Relaxed structures from a DFT study of the hcp Ru(0001) / Mo-terminated W5Si3-type Mo5Si3(110) junction

They can include metastable forms and reference structures, such as a clean host or a free molecule. Learned potentials proposed many of the starting structures, and made any amorphous part.

The stack (Mo49Ru73Si27), relaxed in r2SCAN under constraints:
149
Lattice="7.1989 0 0 -2.1639 13.9904 0 0 0 35" pbc="T T F"
Ru 5.658 0.291 6.5
Ru 1.023 1.165 6.5
Ru 3.587 2.04 6.5
Ru 6.152 2.914 6.5
Ru 1.517 3.788 6.5
Ru 4.082 4.663 6.5
Ru -0.553 5.537 6.5
Ru 2.011 6.412 6.5
Ru 4.576 7.286 6.5
Ru -0.059 8.16 6.5
Ru 2.506 9.035 6.5
Ru 5.07 9.909 6.5
Ru 0.435 10.784 6.5
Ru 3 11.658 6.5
Ru -1.635 12.532 6.5
Ru 0.929 13.407 6.5
Ru 7.195 0.001 8.634
Ru 2.561 0.875 8.634
Ru 5.125 1.749 8.634
Ru 0.491 2.624 8.634
Ru 3.055 3.498 8.634
Ru 5.619 4.373 8.634
Ru 0.985 5.247 8.634
Ru 3.549 6.121 8.634
Ru 6.113 6.996 8.634
Ru 1.479 7.87 8.634
Ru 4.043 8.745 8.634
Ru -0.591 9.619 8.634
Ru 1.973 10.493 8.634
Ru 4.537 11.368 8.634
Ru -0.097 12.242 8.634
Ru 2.467 13.117 8.634
Ru 1.512 3.789 10.75
Ru 4.571 7.284 10.747
Ru -0.046 8.155 10.749
Ru 5.673 0.278 10.779
Ru 1.017 1.166 10.762
Ru 3.593 2.031 10.752
Ru 6.181 2.912 10.773
Ru 4.09 4.663 10.752
Ru -0.538 5.543 10.772
Ru 2.001 6.415 10.779
Ru 2.478 9.032 10.774
Ru 5.07 9.914 10.759
Ru 0.435 10.786 10.77
Ru 2.996 11.66 10.772
Ru -1.634 12.536 10.76
Ru 0.934 13.406 10.758
Ru 3.057 3.511 12.842
Ru 3.985 8.74 12.823
Ru 2.547 0.868 12.895
Ru 5.177 1.744 12.866
Ru 5.675 4.359 12.891
Ru 3.525 6.112 12.865
Ru 6.118 6.977 12.902
Ru -0.551 9.609 12.91
Ru 1.971 10.499 12.944
Ru 4.508 11.383 12.868
Ru -0.079 12.244 12.912
Ru 2.494 13.104 12.927
Ru 7.18 0.017 12.961
Ru 0.49 2.621 12.973
Ru 0.967 5.257 12.962
Ru 1.482 7.857 13
Ru 3.63 2.072 14.857
Ru 4.167 4.636 14.93
Ru 4.486 7.317 14.919
Ru 5.054 9.875 14.854
Ru 1.587 3.787 15.024
Ru -0.102 8.171 15.031
Ru -1.69 12.515 14.998
Ru 0.99 13.444 15.003
Ru 1.026 1.18 15.121
Mo 0.429 10.783 15.086
Mo 5.681 0.289 15.206
Mo 6.233 2.883 15.227
Mo -0.529 5.558 15.205
Mo 2.009 6.396 15.239
Mo 3.074 11.687 15.235
Mo 2.461 9.045 15.3
Si 2.726 1.23 16.827
Si 3.371 3.576 16.82
Si 5.234 8.386 16.834
Si 4.306 5.985 16.867
Si -1.396 10.752 16.864
Si -0.38 12.983 16.884
Si 6.193 1.371 17.599
Mo 1.002 3.201 17.639
Si 2.385 10.618 17.598
Mo 5.762 4.118 17.746
Si 0.699 5.998 17.656
Mo 0.39 8.799 17.665
Mo 1.992 13.363 17.748
Mo 2.838 7.848 17.766
Mo 4.43 12.633 17.756
Mo 1.222 0.556 18.789
Mo 3.966 2.128 18.824
Mo 2.896 5.129 18.805
Mo 5.691 6.835 18.823
Mo 4.606 9.842 18.841
Mo 0.169 11.42 18.78
Mo 5.784 0.182 20.093
Mo 6.61 2.479 20.08
Si 1.95 2.887 20.113
Si 4.925 4.434 20.143
Mo 0.267 4.831 20.088
Mo 1.124 7.142 20.087
Si -0.555 9.094 20.121
Mo 1.986 9.494 20.088
Mo 2.809 11.797 20.085
Si -1.847 12.233 20.136
Si 1.077 13.73 20.133
Si 3.661 7.525 20.153
Mo 1.263 0.5 21.486
Mo 3.975 2.145 21.486
Mo 2.942 5.164 21.486
Mo 5.653 6.809 21.486
Mo 4.62 9.827 21.486
Mo 0.132 11.472 21.486
Si 6.218 1.323 22.398
Si 0.698 5.986 22.398
Si 2.376 10.65 22.398
Mo 1.127 3.188 22.526
Mo 5.789 4.121 22.526
Mo 2.806 7.851 22.526
Mo 0.268 8.784 22.526
Mo 4.484 12.515 22.526
Mo 1.947 13.448 22.526
Si 2.619 1.323 23.528
Si 3.458 3.654 23.529
Si 4.297 5.986 23.528
Si 5.136 8.318 23.529
Si -1.223 10.65 23.528
Si -0.384 12.981 23.529
Mo 0.288 0.856 24.532
Mo 4.95 1.789 24.532
Mo 1.967 5.52 24.532
Mo -0.571 6.453 24.532
Mo 3.645 10.183 24.532
Mo 1.107 11.116 24.532
Si -0.141 3.654 24.659
Si 1.537 8.318 24.659
Si 3.215 12.981 24.659
Mo 2.102 2.832 25.571
Mo 4.814 4.477 25.571
Mo 3.781 7.495 25.571
Mo -0.707 9.14 25.571
Mo -1.74 12.159 25.571
Mo 0.972 13.804 25.571

The stack (Mo49Ru73Si27), relaxed in r2SCAN under constraints:
149
Lattice="7.1989 0 0 -2.1639 13.9904 0 0 0 35" pbc="T T F"
Ru 5.658 0.291 6.5
Ru 1.023 1.165 6.5
Ru 3.587 2.04 6.5
Ru 6.152 2.914 6.5
Ru 1.517 3.788 6.5
Ru 4.082 4.663 6.5
Ru -0.553 5.537 6.5
Ru 2.011 6.412 6.5
Ru 4.576 7.286 6.5
Ru -0.059 8.16 6.5
Ru 2.506 9.035 6.5
Ru 5.07 9.909 6.5
Ru 0.435 10.784 6.5
Ru 3 11.658 6.5
Ru -1.635 12.532 6.5
Ru 0.929 13.407 6.5
Ru 7.195 0.001 8.634
Ru 2.561 0.875 8.634
Ru 5.125 1.749 8.634
Ru 0.491 2.624 8.634
Ru 3.055 3.498 8.634
Ru 5.619 4.373 8.634
Ru 0.985 5.247 8.634
Ru 3.549 6.121 8.634
Ru 6.113 6.996 8.634
Ru 1.479 7.87 8.634
Ru 4.043 8.745 8.634
Ru -0.591 9.619 8.634
Ru 1.973 10.493 8.634
Ru 4.537 11.368 8.634
Ru -0.097 12.242 8.634
Ru 2.467 13.117 8.634
Ru 1.509 3.79 10.749
Ru 4.57 7.285 10.748
Ru 5.66 0.279 10.771
Ru 1.024 1.167 10.755
Ru 3.592 2.034 10.754
Ru 6.183 2.913 10.774
Ru 4.094 4.663 10.752
Ru -0.537 5.541 10.774
Ru 2.002 6.417 10.782
Ru -0.047 8.156 10.754
Ru 2.476 9.033 10.774
Ru 5.078 9.917 10.755
Ru 0.431 10.775 10.766
Ru 2.997 11.664 10.756
Ru -1.638 12.533 10.772
Ru 0.936 13.417 10.766
Ru 3.051 3.515 12.836
Ru 3.99 8.742 12.826
Ru 7.178 0.027 12.943
Ru 2.54 0.862 12.899
Ru 5.179 1.741 12.864
Ru 5.68 4.357 12.896
Ru 3.528 6.111 12.866
Ru 6.116 6.976 12.907
Ru -0.562 9.615 12.93
Ru 1.977 10.503 12.934
Ru 4.496 11.371 12.872
Ru -0.076 12.241 12.894
Ru 2.493 13.104 12.917
Ru 0.498 2.622 12.986
Ru 0.971 5.258 12.966
Ru 1.479 7.858 12.998
Ru 3.634 2.065 14.845
Ru 4.165 4.634 14.924
Ru 4.476 7.316 14.932
Ru 5.045 9.885 14.879
Mo -1.717 12.515 14.931
Ru 1.599 3.789 15.041
Ru -0.105 8.182 15.025
Ru 0.983 13.434 15.004
Ru 1.044 1.171 15.145
Mo 0.484 10.767 15.088
Mo 5.628 0.296 15.227
Mo 6.247 2.889 15.232
Mo -0.527 5.556 15.205
Mo 2.478 9.044 15.245
Mo 2.011 6.384 15.258
Ru 3.017 11.689 15.404
Si 2.779 1.2 16.825
Si 3.43 3.537 16.82
Si 5.314 8.342 16.84
Si 4.361 5.954 16.87
Si -1.298 10.706 16.882
Si -0.305 12.929 16.915
Si 6.251 1.337 17.592
Mo 1.055 3.162 17.645
Si 2.471 10.601 17.561
Si 0.76 5.955 17.662
Mo 2.905 7.828 17.745
Mo 0.478 8.766 17.658
Mo 2.066 13.337 17.726
Mo 5.821 4.085 17.754
Mo 4.514 12.591 17.75
Mo 1.288 0.518 18.796
Mo 4.028 2.091 18.827
Mo 2.963 5.094 18.809
Mo 5.759 6.797 18.824
Mo 4.675 9.808 18.841
Mo 0.253 11.37 18.8
Mo 5.851 0.143 20.087
Mo 6.673 2.441 20.081
Si 2.015 2.85 20.116
Si 4.989 4.397 20.146
Mo 0.331 4.793 20.093
Mo 1.194 7.105 20.083
Si 3.727 7.489 20.146
Si -0.488 9.047 20.121
Mo 2.055 9.459 20.086
Mo 2.878 11.758 20.078
Si -1.776 12.194 20.136
Si 1.148 13.697 20.129
Mo 1.33 0.463 21.487
Mo 4.041 2.108 21.487
Mo 3.008 5.127 21.487
Mo 5.719 6.772 21.487
Mo 4.686 9.79 21.487
Mo 0.199 11.435 21.487
Si 6.285 1.286 22.399
Si 0.764 5.949 22.399
Si 2.442 10.613 22.399
Mo 1.194 3.151 22.527
Mo 5.855 4.084 22.527
Mo 2.872 7.814 22.527
Mo 0.334 8.747 22.527
Mo 4.55 12.478 22.527
Mo 2.013 13.411 22.527
Si 2.685 1.286 23.529
Si 3.524 3.617 23.53
Si 4.364 5.949 23.529
Si 5.203 8.281 23.53
Si -1.157 10.613 23.529
Si -0.318 12.944 23.53
Mo 0.355 0.819 24.533
Mo 5.016 1.752 24.533
Mo 2.033 5.483 24.533
Mo -0.505 6.416 24.533
Mo 3.711 10.146 24.533
Mo 1.174 11.079 24.533
Si -0.075 3.617 24.66
Si 1.603 8.281 24.66
Si 3.282 12.944 24.66
Mo 2.169 2.795 25.573
Mo 4.88 4.44 25.573
Mo 3.847 7.458 25.573
Mo -0.641 9.103 25.573
Mo -1.674 12.122 25.573
Mo 1.038 13.767 25.573

The stack (Mo49Ru72Si27), relaxed in r2SCAN under constraints:
148
Lattice="7.1989 0 0 -2.1639 13.9904 0 0 0 35" pbc="T T F"
Ru 5.658 0.291 6.5
Ru 1.023 1.165 6.5
Ru 3.587 2.04 6.5
Ru 6.152 2.914 6.5
Ru 1.517 3.788 6.5
Ru 4.082 4.663 6.5
Ru -0.553 5.537 6.5
Ru 2.011 6.412 6.5
Ru 4.576 7.286 6.5
Ru -0.059 8.16 6.5
Ru 2.506 9.035 6.5
Ru 5.07 9.909 6.5
Ru 0.435 10.784 6.5
Ru 3 11.658 6.5
Ru -1.635 12.532 6.5
Ru 0.929 13.407 6.5
Ru 7.195 0.001 8.634
Ru 2.561 0.875 8.634
Ru 5.125 1.749 8.634
Ru 0.491 2.624 8.634
Ru 3.055 3.498 8.634
Ru 5.619 4.373 8.634
Ru 0.985 5.247 8.634
Ru 3.549 6.121 8.634
Ru 6.113 6.996 8.634
Ru 1.479 7.87 8.634
Ru 4.043 8.745 8.634
Ru -0.591 9.619 8.634
Ru 1.973 10.493 8.634
Ru 4.537 11.368 8.634
Ru -0.097 12.242 8.634
Ru 2.467 13.117 8.634
Ru 3.57 2.038 10.73
Ru 1.474 3.771 10.737
Ru 4.137 4.672 10.708
Ru -0.579 5.534 10.739
Ru 4.582 7.287 10.679
Ru 0.45 10.759 10.743
Ru -1.627 12.528 10.722
Ru 0.969 13.437 10.725
Ru 5.626 0.277 10.764
Ru 1.002 1.166 10.793
Ru 6.135 2.93 10.81
Ru 2.005 6.413 10.765
Ru -0.033 8.187 10.797
Ru 2.477 9.004 10.768
Ru 5.1 9.91 10.755
Ru 3 11.676 10.756
Ru 3.04 3.68 12.776
Ru 0.895 5.183 12.822
Ru 3.642 6.128 12.793
Ru -1.084 7.034 12.834
Ru 4.046 8.741 12.816
Ru 4.517 11.345 12.814
Ru 0.043 12.225 12.769
Ru 4.934 13.884 12.835
Ru 2.512 0.812 12.934
Ru 5.033 1.731 12.882
Ru 0.464 2.644 12.93
Ru 2.037 10.454 12.878
Ru 1.477 7.794 13.125
Ru -0.611 9.683 13.151
Ru 2.445 13.127 13.32
Ru 5.687 4.336 13.351
Mo 2.953 2.514 14.818
Ru 2.283 5.583 14.904
Ru -1.115 11.952 14.9
Ru 0.665 0.902 14.958
Ru 4.59 7.264 14.954
Ru 3.786 10.192 14.971
Mo -0.273 6.178 15.144
Mo 5.534 1.961 15.261
Mo 1.492 11.298 15.292
Mo 1.032 13.868 15.419
Mo 1.835 8.334 15.591
Mo -0.588 9.158 15.618
Ru 0.343 3.642 15.764
Ru 3.615 12.947 15.829
Ru 4.816 4.577 15.862
Si 2.558 4.089 16.766
Si 3.392 6.419 16.811
Si 4.23 8.738 16.781
Si 5.032 11.064 16.797
Si -1.292 13.395 16.773
Si 1.728 1.774 16.862
Mo 6.578 1.288 17.684
Mo 4.073 2.211 17.663
Si 6.164 4.053 17.728
Mo 1.007 5.975 17.651
Mo 5.774 6.84 17.65
Mo 2.709 10.643 17.682
Mo 0.198 11.524 17.657
Si 2.303 13.41 17.725
Si 0.642 8.759 17.809
Mo 5.599 9.544 18.749
Mo 2.262 0.214 18.755
Mo 1.201 3.281 18.792
Mo 3.908 4.903 18.797
Mo 2.863 7.925 18.76
Mo 4.559 12.584 18.797
Mo 4.894 0.578 20.083
Si 0.24 0.969 20.095
Si 3.198 2.515 20.098
Mo 5.737 2.915 20.084
Mo -0.629 5.239 20.085
Si 1.909 5.649 20.096
Si 4.874 7.193 20.092
Mo 0.209 7.569 20.102
Mo 1.057 9.911 20.108
Si 3.592 10.289 20.096
Si -0.644 11.832 20.097
Mo 1.89 12.247 20.086
Mo 2.23 0.237 21.468
Mo 1.197 3.256 21.468
Mo 3.908 4.901 21.468
Mo 2.875 7.919 21.468
Mo 5.587 9.564 21.468
Mo 4.554 12.583 21.468
Si 6.152 4.078 22.381
Si 0.631 8.742 22.381
Si 2.31 13.405 22.381
Mo 6.582 1.28 22.508
Mo 4.044 2.213 22.508
Mo 1.061 5.943 22.508
Mo 5.722 6.876 22.508
Mo 2.739 10.607 22.508
Mo 0.202 11.54 22.508
Si 1.713 1.746 23.512
Si 2.553 4.078 23.511
Si 3.392 6.41 23.512
Si 4.231 8.742 23.511
Si 5.07 11.073 23.512
Si -1.29 13.405 23.511
Mo 0.222 3.612 24.514
Mo 4.883 4.545 24.514
Mo 1.9 8.275 24.514
Mo -0.637 9.208 24.514
Mo 3.579 12.939 24.514
Mo 1.041 13.871 24.514
Si 5.313 1.746 24.642
Si -0.208 6.41 24.642
Si 1.471 11.073 24.642
Mo 0.358 0.924 25.554
Mo 3.069 2.569 25.554
Mo 2.036 5.587 25.554
Mo 4.747 7.232 25.554
Mo 3.714 10.251 25.554
Mo -0.773 11.896 25.554

The stack (Mo49Ru72Si27), relaxed in r2SCAN under constraints:
148
Lattice="7.1989 0 0 -2.1639 13.9904 0 0 0 35" pbc="T T F"
Ru 5.658 0.291 6.5
Ru 1.023 1.165 6.5
Ru 3.587 2.04 6.5
Ru 6.152 2.914 6.5
Ru 1.517 3.788 6.5
Ru 4.082 4.663 6.5
Ru -0.553 5.537 6.5
Ru 2.011 6.412 6.5
Ru 4.576 7.286 6.5
Ru -0.059 8.16 6.5
Ru 2.506 9.035 6.5
Ru 5.07 9.909 6.5
Ru 0.435 10.784 6.5
Ru 3 11.658 6.5
Ru -1.635 12.532 6.5
Ru 0.929 13.407 6.5
Ru 7.195 0.001 8.634
Ru 2.561 0.875 8.634
Ru 5.125 1.749 8.634
Ru 0.491 2.624 8.634
Ru 3.055 3.498 8.634
Ru 5.619 4.373 8.634
Ru 0.985 5.247 8.634
Ru 3.549 6.121 8.634
Ru 6.113 6.996 8.634
Ru 1.479 7.87 8.634
Ru 4.043 8.745 8.634
Ru -0.591 9.619 8.634
Ru 1.973 10.493 8.634
Ru 4.537 11.368 8.634
Ru -0.097 12.242 8.634
Ru 2.467 13.117 8.634
Ru 3.595 2.039 10.748
Ru 4.094 4.661 10.736
Ru 4.578 7.281 10.742
Ru 2.985 11.672 10.743
Ru 5.652 0.294 10.782
Ru 1.011 1.159 10.759
Ru 6.168 2.905 10.756
Ru 1.517 3.787 10.75
Ru -0.524 5.536 10.771
Ru 2.007 6.408 10.781
Ru -0.043 8.153 10.754
Ru 2.475 9.032 10.77
Ru 5.083 9.922 10.754
Ru 0.433 10.779 10.761
Ru -1.657 12.538 10.769
Ru 0.922 13.426 10.773
Ru 3.084 3.462 12.836
Ru 3.997 8.742 12.807
Ru 2.553 0.925 12.854
Ru 5.101 1.778 12.925
Ru 0.503 2.585 12.94
Ru 5.692 4.354 12.876
Ru 3.531 6.102 12.859
Ru -1.059 6.968 12.897
Ru -0.557 9.607 12.928
Ru 1.967 10.5 12.922
Ru 4.465 11.375 12.857
Ru -0.106 12.251 12.882
Ru 2.469 13.121 12.928
Ru 7.172 0.07 12.968
Ru 0.997 5.229 12.988
Ru 1.49 7.844 13.012
Ru 4.214 4.634 14.895
Ru 4.5 7.308 14.9
Ru 5.047 9.905 14.861
Mo -1.748 12.516 14.882
Ru 1.696 3.54 15.017
Ru -0.085 8.179 15.036
Ru 0.899 13.544 14.962
Mo 5.445 0.388 15.148
Mo 0.484 10.806 15.067
Mo 6.266 2.946 15.169
Mo -0.449 5.525 15.187
Mo 2.054 6.286 15.221
Mo 2.473 9.057 15.239
Ru 2.989 11.745 15.317
Ru 0.707 1.001 15.751
Si 2.902 1.425 16.473
Si 3.39 3.724 16.799
Si 4.365 6.038 16.837
Si 5.278 8.437 16.803
Si -1.316 10.811 16.841
Si -0.297 13.031 16.868
Si 2.445 10.728 17.509
Si 6.254 1.448 17.566
Mo 1.028 3.316 17.603
Si 0.725 6.103 17.617
Mo 0.439 8.908 17.638
Mo 5.813 4.181 17.685
Mo 2.877 7.935 17.694
Mo 4.482 12.716 17.662
Mo 2.041 13.491 17.663
Mo 1.322 0.663 18.703
Mo 4.026 2.196 18.673
Mo 2.929 5.237 18.755
Mo 5.73 6.923 18.79
Mo 4.644 9.942 18.791
Mo 0.234 11.495 18.751
Mo 5.831 0.28 20.024
Mo 6.653 2.577 20.039
Si 2.013 2.959 20.04
Mo 0.31 4.925 20.036
Mo 1.166 7.241 20.038
Mo 2.03 9.593 20.029
Mo 2.853 11.897 20.016
Si 4.956 4.504 20.081
Si 3.693 7.623 20.094
Si -0.517 9.179 20.074
Si -1.792 12.356 20.061
Si 1.132 13.853 20.061
Mo 1.305 0.599 21.425
Mo 4.017 2.244 21.425
Mo 2.984 5.263 21.425
Mo 5.695 6.908 21.425
Mo 4.662 9.926 21.425
Mo 0.174 11.571 21.425
Si 6.26 1.422 22.338
Si 0.74 6.085 22.338
Si 2.418 10.749 22.338
Mo 1.169 3.287 22.465
Mo 5.831 4.22 22.465
Mo 2.848 7.95 22.465
Mo 0.31 8.883 22.465
Mo 4.526 12.614 22.465
Mo 1.989 13.547 22.465
Si 2.661 1.422 23.468
Si 3.5 3.753 23.469
Si 4.339 6.085 23.468
Si 5.178 8.417 23.469
Si -1.181 10.749 23.468
Si -0.342 13.08 23.469
Mo 0.33 0.955 24.471
Mo 4.992 1.888 24.471
Mo 2.009 5.619 24.471
Mo -0.529 6.552 24.471
Mo 3.687 10.282 24.471
Mo 1.149 11.215 24.471
Si -0.099 3.753 24.599
Si 1.579 8.417 24.599
Si 3.257 13.08 24.599
Mo 2.144 2.931 25.511
Mo 4.856 4.576 25.511
Mo 3.823 7.594 25.511
Mo -0.665 9.239 25.511
Mo -1.698 12.258 25.511
Mo 1.014 13.903 25.511

The stack (Mo49Ru71Si27), relaxed in r2SCAN under constraints:
147
Lattice="7.1989 0 0 -2.1639 13.9904 0 0 0 35" pbc="T T F"
Ru 5.658 0.291 6.5
Ru 1.023 1.165 6.5
Ru 3.587 2.04 6.5
Ru 6.152 2.914 6.5
Ru 1.517 3.788 6.5
Ru 4.082 4.663 6.5
Ru -0.553 5.537 6.5
Ru 2.011 6.412 6.5
Ru 4.576 7.286 6.5
Ru -0.059 8.16 6.5
Ru 2.506 9.035 6.5
Ru 5.07 9.909 6.5
Ru 0.435 10.784 6.5
Ru 3 11.658 6.5
Ru -1.635 12.532 6.5
Ru 0.929 13.407 6.5
Ru 7.195 0.001 8.634
Ru 2.561 0.875 8.634
Ru 5.125 1.749 8.634
Ru 0.491 2.624 8.634
Ru 3.055 3.498 8.634
Ru 5.619 4.373 8.634
Ru 0.985 5.247 8.634
Ru 3.549 6.121 8.634
Ru 6.113 6.996 8.634
Ru 1.479 7.87 8.634
Ru 4.043 8.745 8.634
Ru -0.591 9.619 8.634
Ru 1.973 10.493 8.634
Ru 4.537 11.368 8.634
Ru -0.097 12.242 8.634
Ru 2.467 13.117 8.634
Ru 3.565 2.047 10.732
Ru 1.468 3.76 10.733
Ru 4.127 4.652 10.729
Ru -0.589 5.533 10.742
Ru 4.575 7.283 10.673
Ru 0.445 10.772 10.745
Ru -1.629 12.555 10.737
Ru 0.969 13.439 10.733
Ru 5.676 0.248 10.79
Ru 1.006 1.155 10.805
Ru 6.163 2.934 10.792
Ru 1.999 6.405 10.765
Ru -0.037 8.181 10.793
Ru 2.478 9.002 10.757
Ru 5.1 9.913 10.752
Ru 2.998 11.682 10.755
Ru 5.096 1.733 12.797
Ru 2.995 3.649 12.791
Ru 0.88 5.159 12.823
Ru 3.634 6.108 12.779
Ru 6.101 7.033 12.827
Ru 4.04 8.754 12.805
Ru 4.506 11.327 12.805
Ru 0.045 12.259 12.792
Ru 2.535 0.847 12.879
Ru 2.041 10.45 12.853
Ru 0.473 2.579 12.962
Ru -0.588 9.662 13.016
Ru 5.01 13.971 12.997
Ru 1.453 7.793 13.066
Ru 2.446 13.118 13.214
Ru 5.658 4.326 13.327
Mo 3.426 2.41 14.818
Ru 2.256 5.646 14.861
Ru 4.54 7.283 14.918
Ru 3.722 10.192 14.948
Ru -1.18 11.817 14.854
Mo 5.873 1.573 15.116
Mo -0.316 6.189 15.124
Mo 1.397 11.267 15.227
Mo 0.947 13.893 15.404
Mo -0.66 9.133 15.549
Ru 0.285 3.654 15.639
Mo 1.774 8.336 15.566
Ru 4.799 4.662 15.804
Ru 3.531 12.855 15.753
Si 1.553 1.748 16.452
Si -1.415 13.486 16.474
Si 2.508 4.053 16.617
Si 4.166 8.738 16.746
Si 3.352 6.414 16.778
Si 4.963 11.064 16.776
Mo 6.482 1.287 17.646
Mo 4.015 2.169 17.558
Si 6.13 4.059 17.646
Mo 0.977 5.968 17.591
Mo 5.728 6.836 17.599
Mo 2.625 10.645 17.623
Mo 0.104 11.558 17.591
Si 2.211 13.402 17.639
Si 0.572 8.772 17.742
Mo 2.154 0.262 18.579
Mo 1.157 3.219 18.632
Mo 3.843 4.85 18.707
Mo 2.791 7.927 18.699
Mo 5.537 9.537 18.693
Mo 4.506 12.628 18.698
Mo 4.831 0.576 19.996
Si 0.207 0.977 20.023
Si 3.114 2.487 20.004
Mo 5.675 2.905 19.991
Mo -0.682 5.224 20.004
Si 1.844 5.606 20.007
Si 4.814 7.167 20.012
Mo 0.152 7.561 20.024
Mo 0.983 9.918 20.027
Si 3.525 10.31 20.016
Si -0.702 11.876 20.008
Mo 1.821 12.257 20.003
Mo 2.17 0.235 21.378
Mo 1.137 3.253 21.378
Mo 3.848 4.898 21.378
Mo 2.816 7.917 21.378
Mo 5.527 9.562 21.378
Mo 4.494 12.58 21.378
Si 6.092 4.076 22.29
Si 0.572 8.739 22.29
Si 2.25 13.403 22.29
Mo 6.522 1.277 22.418
Mo 3.984 2.21 22.418
Mo 1.001 5.941 22.418
Mo 5.663 6.874 22.418
Mo 2.68 10.604 22.418
Mo 0.142 11.537 22.418
Si 1.654 1.744 23.421
Si 2.493 4.076 23.421
Si 3.332 6.407 23.421
Si 4.171 8.739 23.421
Si 5.01 11.071 23.421
Si -1.349 13.403 23.421
Mo 0.162 3.609 24.424
Mo 4.823 4.542 24.424
Mo 1.841 8.273 24.424
Mo -0.697 9.206 24.424
Mo 3.519 12.936 24.424
Mo 0.981 13.869 24.424
Si 5.253 1.744 24.551
Si -0.267 6.407 24.551
Si 1.411 11.071 24.551
Mo 0.298 0.921 25.464
Mo 3.009 2.566 25.464
Mo 1.976 5.585 25.464
Mo 4.688 7.23 25.464
Mo 3.655 10.248 25.464
Mo -0.833 11.893 25.464

The stack (Mo49Ru73Si27, net moment 9.5 μB), relaxed in r2SCAN under constraints:
149
Lattice="7.1989 0 0 -2.1639 13.9904 0 0 0 35" pbc="T T F"
Ru 5.658 0.291 6.5
Ru 1.023 1.165 6.5
Ru 3.587 2.04 6.5
Ru 6.152 2.914 6.5
Ru 1.517 3.788 6.5
Ru 4.082 4.663 6.5
Ru -0.553 5.537 6.5
Ru 2.011 6.412 6.5
Ru 4.576 7.286 6.5
Ru -0.059 8.16 6.5
Ru 2.506 9.035 6.5
Ru 5.07 9.909 6.5
Ru 0.435 10.784 6.5
Ru 3 11.658 6.5
Ru -1.635 12.532 6.5
Ru 0.929 13.407 6.5
Ru 7.195 0.001 8.634
Ru 2.561 0.875 8.634
Ru 5.125 1.749 8.634
Ru 0.491 2.624 8.634
Ru 3.055 3.498 8.634
Ru 5.619 4.373 8.634
Ru 0.985 5.247 8.634
Ru 3.549 6.121 8.634
Ru 6.113 6.996 8.634
Ru 1.479 7.87 8.634
Ru 4.043 8.745 8.634
Ru -0.591 9.619 8.634
Ru 1.973 10.493 8.634
Ru 4.537 11.368 8.634
Ru -0.097 12.242 8.634
Ru 2.467 13.117 8.634
Ru 1.509 3.789 10.749
Ru 4.569 7.285 10.748
Ru -0.049 8.155 10.749
Ru 5.672 0.279 10.779
Ru 1.014 1.167 10.762
Ru 3.592 2.032 10.753
Ru 6.18 2.913 10.774
Ru 4.089 4.663 10.752
Ru -0.541 5.543 10.772
Ru 1.998 6.416 10.779
Ru 2.477 9.033 10.774
Ru 5.068 9.914 10.758
Ru 0.432 10.786 10.77
Ru 2.995 11.66 10.772
Ru -1.636 12.537 10.76
Ru 0.933 13.407 10.758
Ru 3.052 3.513 12.84
Ru 3.982 8.741 12.823
Ru 2.543 0.869 12.894
Ru 5.173 1.744 12.866
Ru 5.671 4.36 12.892
Ru 3.521 6.114 12.864
Ru 6.113 6.978 12.903
Ru -0.556 9.611 12.91
Ru 1.968 10.5 12.941
Ru 4.505 11.384 12.868
Ru -0.083 12.245 12.911
Ru 2.49 13.105 12.926
Ru 7.177 0.018 12.963
Ru 0.487 2.622 12.977
Ru 0.963 5.258 12.962
Ru 1.478 7.858 12.997
Ru 3.624 2.074 14.853
Ru 4.158 4.639 14.926
Ru 4.474 7.32 14.922
Ru 5.05 9.877 14.854
Ru 1.583 3.79 15.027
Ru -0.107 8.172 15.028
Ru -1.694 12.515 14.998
Ru 0.986 13.445 15.001
Ru 1.019 1.182 15.131
Mo 0.423 10.784 15.083
Mo 5.675 0.29 15.206
Mo 6.226 2.884 15.229
Mo -0.536 5.559 15.205
Mo 2.001 6.397 15.243
Mo 3.068 11.688 15.231
Mo 2.455 9.047 15.295
Si 2.733 1.225 16.824
Si 3.378 3.569 16.818
Si 5.244 8.379 16.833
Si 4.31 5.981 16.867
Si -1.394 10.749 16.864
Si -0.377 12.977 16.883
Si 6.198 1.369 17.599
Mo 1.006 3.198 17.639
Si 2.389 10.615 17.598
Mo 5.767 4.114 17.748
Si 0.702 5.992 17.659
Mo 0.397 8.792 17.664
Mo 1.996 13.36 17.75
Mo 2.843 7.847 17.762
Mo 4.431 12.631 17.757
Mo 1.225 0.553 18.787
Mo 3.969 2.125 18.825
Mo 2.9 5.125 18.804
Mo 5.694 6.832 18.824
Mo 4.609 9.839 18.84
Mo 0.171 11.414 18.779
Mo 5.784 0.177 20.093
Mo 6.611 2.479 20.08
Si 1.952 2.884 20.113
Si 4.925 4.433 20.144
Mo 0.268 4.827 20.089
Mo 1.127 7.142 20.086
Si -0.555 9.092 20.121
Mo 1.987 9.491 20.087
Mo 2.811 11.798 20.085
Si -1.844 12.231 20.135
Si 1.075 13.728 20.134
Si 3.663 7.523 20.152
Mo 1.263 0.5 21.486
Mo 3.975 2.145 21.486
Mo 2.942 5.164 21.486
Mo 5.653 6.809 21.486
Mo 4.62 9.827 21.486
Mo 0.132 11.472 21.486
Si 6.218 1.323 22.398
Si 0.698 5.986 22.398
Si 2.376 10.65 22.398
Mo 1.127 3.188 22.526
Mo 5.789 4.121 22.526
Mo 2.806 7.851 22.526
Mo 0.268 8.784 22.526
Mo 4.484 12.515 22.526
Mo 1.947 13.448 22.526
Si 2.619 1.323 23.528
Si 3.458 3.654 23.529
Si 4.297 5.986 23.528
Si 5.136 8.318 23.529
Si -1.223 10.65 23.528
Si -0.384 12.981 23.529
Mo 0.288 0.856 24.532
Mo 4.95 1.789 24.532
Mo 1.967 5.52 24.532
Mo -0.571 6.453 24.532
Mo 3.645 10.183 24.532
Mo 1.107 11.116 24.532
Si -0.141 3.654 24.659
Si 1.537 8.318 24.659
Si 3.215 12.981 24.659
Mo 2.102 2.832 25.571
Mo 4.814 4.477 25.571
Mo 3.781 7.495 25.571
Mo -0.707 9.14 25.571
Mo -1.74 12.159 25.571
Mo 0.972 13.804 25.571
